Relaxed crystal structures

BiHgF6 (Fm-3m), relaxed in r2SCAN:
{"group": "Fm-3m", "cell": {"a": 8.768}, "sites": [["Bi", "4a", 0, 0, 0], ["Hg", "4b", 0.5, 0.5, 0.5], ["F", "24e", 0.244, 0, 0]]}

BiCdF6 (R-3), relaxed in r2SCAN:
{"group": "R-3", "cell": {"a": 5.645, "c": 15.334}, "sites": [["Bi", "3a", 0, 0, 0], ["Cd", "3b", 0, 0, 0.5], ["F", "18f", 0.2791, 0.3286, 0.0814]]}

CaF2 (P42/mnm), relaxed in r2SCAN:
{"group": "P4_2/mnm", "cell": {"a": 5.165, "c": 3.561}, "sites": [["Ca", "2a", 0, 0, 0], ["F", "4f", 0.3075, 0.3075, 0]]}

BiZnF6 (R-3), relaxed in r2SCAN:
{"group": "R-3", "cell": {"a": 5.436, "c": 14.422}, "sites": [["Bi", "3a", 0, 0, 0], ["Zn", "3b", 0, 0, 0.5], ["F", "18f", 0.2862, 0.3479, 0.0864]]}

PbBiF6 (Fm-3m), relaxed in r2SCAN:
{"group": "Fm-3m", "cell": {"a": 8.99}, "sites": [["Pb", "4a", 0, 0, 0], ["Bi", "4b", 0.5, 0.5, 0.5], ["F", "24e", 0.2546, 0, 0]]}

BiF3 (Pm-3m), relaxed in r2SCAN:
{"group": "Pm-3m", "cell": {"a": 4.526}, "sites": [["Bi", "1a", 0, 0, 0], ["F", "3d", 0.5, 0, 0]]}

BiCdF6 (P42/m), relaxed in r2SCAN:
{"group": "P4_2/m", "cell": {"a": 5.209, "c": 7.876}, "sites": [["Cd", "2a", 0, 0, 0], ["Bi", "2f", 0.5, 0.5, 0.25], ["F", "4j", 0.3011, 0.3569, 0], ["F", "8k", 0.2698, 0.8221, 0.1765]]}

BiZnF6 (R-3), relaxed in PBEsol:
{"group": "R-3", "cell": {"a": 5.734, "c": 14.297}, "sites": [["Bi", "3a", 0, 0, 0], ["Zn", "3b", 0, 0, 0.5], ["F", "18f", 0.2316, 0.3469, 0.0866]]}

BaBiF6 (Cmme), relaxed in PBEsol:
{"group": "Cmme", "cell": {"a": 7.961, "b": 11.635, "c": 5.579}, "sites": [["Bi", "4a", 0.25, 0, 0], ["Ba", "4g", 0, 0.25, 0.5563], ["F", "8m", 0, 0.0689, 0.8407], ["F", "16o", 0.1963, 0.1331, 0.2598]]}

CaBiF6 (P42/m), relaxed in PBEsol:
{"group": "P4_2/m", "cell": {"a": 5.286, "c": 7.888}, "sites": [["Ca", "2a", 0, 0, 0], ["Bi", "2f", 0.5, 0.5, 0.25], ["F", "4j", 0.308, 0.3556, 0], ["F", "8k", 0.2674, 0.8165, 0.1816]]}

BaBiF6 (Cmme), relaxed in r2SCAN:
{"group": "Cmme", "cell": {"a": 7.932, "b": 11.893, "c": 5.47}, "sites": [["Bi", "4a", 0.25, 0, 0], ["Ba", "4g", 0, 0.25, 0.567], ["F", "8m", 0, 0.0614, 0.8275], ["F", "16o", 0.1951, 0.1344, 0.254]]}

SrBiF6 (Cmme), relaxed in PBEsol:
{"group": "Cmme", "cell": {"a": 7.866, "b": 11.14, "c": 5.46}, "sites": [["Bi", "4a", 0.25, 0, 0], ["Sr", "4g", 0, 0.25, 0.5438], ["F", "8m", 0, 0.08, 0.8442], ["F", "16o", 0.1906, 0.1337, 0.2723]]}

SrBiF6 (Cmme), relaxed in r2SCAN:
{"group": "Cmme", "cell": {"a": 7.864, "b": 11.214, "c": 5.44}, "sites": [["Bi", "4a", 0.25, 0, 0], ["Sr", "4g", 0, 0.25, 0.5468], ["F", "8m", 0, 0.0778, 0.8422], ["F", "16o", 0.1899, 0.1335, 0.2702]]}

SrBiF6 (C222), relaxed in r2SCAN:
{"group": "C222", "cell": {"a": 7.802, "b": 11.081, "c": 5.547}, "sites": [["Bi", "2a", 0, 0, 0], ["Bi", "2b", 0, 0.5, 0], ["Sr", "4k", 0.25, 0.25, 0.4609], ["F", "8l", 0.7745, 0.0892, 0.8621], ["F", "8l", 0.9255, 0.112, 0.275], ["F", "8l", 0.5433, 0.1488, 0.273]]}
